Relaxed structures: Mo0.75W0.25Te2 on PtS2

In the stack, the two sheets are strained by up to about 3% to share a cell.

The stack (Mo9Pt13S26Te24W3), relaxed in r2SCAN+rVV10:
75
Lattice="12.4953 0 0 6.2476 10.8212 0 0 0 23.7067" pbc="T T F"
S 7.207 0.278 6.965
S 3.845 1.111 6.964
S 12.975 1.943 6.966
S 9.612 2.774 6.964
S 6.248 3.607 6.965
S 2.884 4.441 6.966
S 12.014 5.271 6.966
S 8.652 6.103 6.965
S 5.287 6.937 6.964
S 14.418 7.768 6.966
S 11.053 8.603 6.966
S 7.69 9.435 6.966
S 16.82 10.265 6.966
Pt 0 0 8.247
Pt 9.131 0.832 8.246
Pt 5.767 1.666 8.247
Pt 2.402 2.498 8.246
Pt 11.534 3.33 8.247
Pt 8.17 4.162 8.247
Pt 4.806 4.994 8.247
Pt 13.937 5.827 8.248
Pt 10.574 6.659 8.247
Pt 7.21 7.491 8.244
Pt 16.34 8.323 8.245
Pt 12.975 9.156 8.247
Pt 9.612 9.99 8.244
S 1.919 0.558 9.519
S 11.047 1.384 9.523
S 7.689 2.218 9.529
S 4.324 3.053 9.529
S 13.452 3.884 9.528
S 10.091 4.718 9.529
S 6.733 5.548 9.526
S 15.861 6.377 9.528
S 12.496 7.215 9.531
S 9.135 8.052 9.522
S 5.769 8.875 9.517
S 14.898 9.708 9.527
S 11.535 10.548 9.527
Te 2.397 0.167 13.142
Te 8.641 0.173 13.135
Te 5.517 1.972 13.132
Te 11.769 1.978 13.136
Te 2.395 3.777 13.133
Te 8.64 3.778 13.132
Te 5.511 5.581 13.133
Te 11.764 5.58 13.132
Te 8.637 7.379 13.139
Te 14.885 7.387 13.133
Te 5.513 9.191 13.144
Te 11.765 9.183 13.131
Mo 0.309 0.175 14.912
Mo 6.555 0.166 14.909
W 3.435 1.974 14.909
Mo 9.686 1.974 14.909
Mo 6.555 3.78 14.908
Mo 12.804 3.774 14.91
Mo 3.437 5.581 14.91
W 9.682 5.579 14.909
Mo 6.555 7.38 14.911
Mo 12.803 7.387 14.91
Mo 9.686 9.186 14.911
W 15.927 9.188 14.91
Te 2.392 0.171 16.683
Te 8.64 0.17 16.682
Te 5.516 1.974 16.682
Te 11.764 1.974 16.685
Te 2.393 3.777 16.682
Te 8.64 3.777 16.682
Te 5.516 5.581 16.685
Te 11.763 5.581 16.682
Te 8.64 7.384 16.683
Te 14.888 7.384 16.682
Te 5.516 9.188 16.683
Te 11.764 9.188 16.685
